Relaxed surfaces of UCaO4 (R-3m)

Miller indices refer to the conventional cell with roughly a = 3.9 Å, c = 17.6 Å. A slab's termination, or an adsorbate's site, needn't be the most stable one. Unless it was free, the lattice is the bulk crystal's, which may come from another functional.

A (01-12) slab with H added as an adsorbate (6 Ca, 1 H, 24 O and 6 U atoms, net moment 1 μB), relaxed in r2SCAN with the first 12 atoms held:
37
Lattice="3.8739 6.2838 0 -3.8739 6.2838 0 0 0 23.4091" pbc="T T F"
O 0.149 5.918 6.427
O 0.145 12.202 6.427
O -1.956 3.338 6.568
O 1.919 3.338 6.568
Ca 0.033 1.94 7.33
U -1.961 5.108 7.33
U 1.913 5.108 7.33
Ca 0.033 8.224 7.33
O -1.884 6.954 8.013
O 1.99 6.955 8.014
O -0.032 4.196 8.202
O -0.033 10.48 8.202
O -1.967 4.81 9.601
O 1.915 4.799 9.605
O -0.012 2.062 9.745
O 0.047 8.349 9.75
Ca -1.942 7.025 10.448
U 0.001 3.91 10.452
Ca 1.937 7.056 10.492
U -0.01 10.182 10.467
O 0.002 5.748 11.147
O -0.048 12.011 11.171
O -1.923 9.226 11.289
O 1.97 9.333 11.362
O 0.134 3.684 12.765
O -1.981 7.023 12.79
O -0.076 9.904 12.785
O 1.877 7.163 12.972
U -1.978 8.913 13.548
Ca -0.081 5.906 13.598
U 1.952 9.035 13.624
Ca 0.009 12.171 13.594
O -1.921 4.526 14.389
O 0.172 1.875 14.505
O -0.444 8.147 14.594
O 1.917 4.723 14.666
H 1.964 4.611 15.62

A (01-12) slab with H added as an adsorbate (6 Ca, 1 H, 24 O and 6 U atoms, net moment 1 μB), relaxed in r2SCAN with the first 12 atoms held:
37
Lattice="3.8739 6.2838 0 -3.8739 6.2838 0 0 0 23.4091" pbc="T T F"
O 0.149 5.918 6.427
O 0.145 12.202 6.427
O -1.956 3.338 6.568
O 1.919 3.338 6.568
Ca 0.033 1.94 7.33
U -1.961 5.108 7.33
U 1.913 5.108 7.33
Ca 0.033 8.224 7.33
O -1.884 6.954 8.013
O 1.99 6.955 8.014
O -0.032 4.196 8.202
O -0.033 10.48 8.202
O -1.955 4.806 9.596
O 1.903 4.799 9.609
O 0.004 2.047 9.734
O 0.017 8.331 9.741
U -0.002 10.189 10.437
U -0.014 3.875 10.466
Ca -1.936 7.036 10.451
Ca 1.934 7.038 10.49
O -0.025 5.699 11.228
O -0.01 12.035 11.154
O -1.936 9.279 11.288
O 1.949 9.306 11.297
O -0.023 9.92 12.687
O 0.043 3.486 12.81
O 1.938 7.118 12.949
O -1.984 7.153 12.895
Ca -0.029 5.827 13.597
U -1.862 8.999 13.557
U 1.877 9.001 13.614
Ca -0.004 12.105 13.572
O -1.964 4.532 14.359
O 1.97 4.458 14.389
O -0.133 8.184 14.51
O 0.026 1.729 14.83
H 0.084 1.837 15.784

A (01-12) slab (6 Ca, 24 O and 6 U atoms), relaxed in r2SCAN with the first 12 atoms held:
36
Lattice="3.8739 6.2838 0 -3.8739 6.2838 0 0 0 23.4091" pbc="T T F"
O 0.149 5.918 6.427
O 0.145 12.202 6.427
O -1.956 3.338 6.568
O 1.919 3.338 6.568
Ca 0.033 1.94 7.33
U -1.961 5.108 7.33
U 1.913 5.108 7.33
Ca 0.033 8.224 7.33
O -1.884 6.954 8.013
O 1.99 6.955 8.014
O -0.032 4.196 8.202
O -0.033 10.48 8.202
O -1.963 4.798 9.602
O 1.911 4.797 9.604
O 0.015 2.054 9.738
O 0.014 8.338 9.738
U -0.005 3.897 10.456
Ca -1.941 7.039 10.455
Ca 1.933 7.039 10.455
U -0.005 10.181 10.456
O -0.023 5.741 11.174
O -0.022 12.025 11.173
O -1.92 9.28 11.309
O 1.954 9.28 11.309
O 0.022 3.599 12.707
O 0.022 9.884 12.707
O -1.993 7.123 12.898
O 1.881 7.123 12.898
Ca -0.039 5.855 13.583
U -1.922 8.969 13.58
U 1.952 8.969 13.58
Ca -0.038 12.139 13.583
O -1.927 4.456 14.342
O 1.947 4.456 14.341
O -0.141 1.878 14.481
O -0.141 8.162 14.481
